Relaxed structures: F-43m GaAs(100) on Fd-3m C(100)

2 cells of GaAs(100) on 5 of C(100), with [001] along [01-3]; the film is strained by −0.4% and −0.4% in the plane and +0.4% along its normal. The learned potential PET-MAD placed the film on the substrate, for up to three pairs of terminations. DFT then relaxed up to 6 Å on each side of the interface, with the rest of the substrate held and the rest of the film rigid, and the same atoms of each slab alone.

The strained slab of F-43m GaAs(100) alone (16 As and 16 Ga atoms), relaxed in r2SCAN+rVV10:
32
Lattice="2.5165 5.0329 0 -5.0329 2.5165 0 0 0 38.4" pbc="T T F"
As -2.469 6.236 7.545
Ga -2.015 4.829 9.335
Ga 2.084 5.116 9.337
As -3.74 3.716 10.678
As 0.035 4.972 10.678
Ga -3.089 1.835 12.115
Ga 0.649 3.081 12.117
As -1.22 2.458 13.543
As -2.477 6.233 13.525
Ga -0.59 0.571 14.947
Ga -1.848 4.346 14.947
As -3.736 3.716 16.365
As 0.039 4.975 16.365
Ga -3.107 1.829 17.783
Ga 0.668 3.087 17.783
As -1.219 2.458 19.2
As -2.478 6.233 19.2
Ga -0.59 0.571 20.618
Ga -1.848 4.346 20.618
As -3.736 3.716 22.035
As 0.039 4.975 22.035
Ga -3.107 1.829 23.453
Ga 0.668 3.087 23.453
As -1.219 2.458 24.871
As -2.478 6.233 24.871
Ga -0.583 0.551 26.291
Ga -1.853 4.365 26.29
As -3.732 3.708 27.728
As 0.042 4.97 27.73
Ga -2.641 1.977 29.065
Ga 0.199 2.921 29.057
As -1.216 2.453 30.849

The strained slab of F-43m GaAs(100) alone (16 As and 16 Ga atoms), relaxed in r2SCAN+rVV10:
32
Lattice="2.5165 5.0329 0 -5.0329 2.5165 0 0 0 33.6" pbc="T T F"
Ga -1.293 1.926 6.612
As -2.014 4.091 6.757
As 1.946 4.794 6.757
Ga -3.808 3.184 8.278
Ga -0.034 4.441 8.278
As 0.595 2.554 9.719
As -0.659 6.33 9.718
Ga -1.29 1.926 11.135
Ga -2.549 5.701 11.131
As -1.918 3.813 12.549
As 1.856 5.072 12.549
Ga -3.806 3.184 13.967
Ga -0.031 4.443 13.967
As 0.598 2.555 15.385
As -0.66 6.33 15.385
Ga -1.289 1.926 16.802
Ga -2.547 5.701 16.802
As -1.918 3.813 18.22
As 1.856 5.072 18.22
Ga -3.806 3.184 19.638
Ga -0.031 4.443 19.638
As 0.598 2.555 21.055
As -0.66 6.33 21.055
Ga -1.289 1.926 22.473
Ga -2.547 5.701 22.473
As -1.921 3.813 23.88
As 1.854 5.069 23.88
Ga -3.81 3.184 25.329
Ga -0.034 4.439 25.33
As 0.314 2.459 26.84
As -0.382 6.424 26.841
Ga -2.55 5.698 26.938
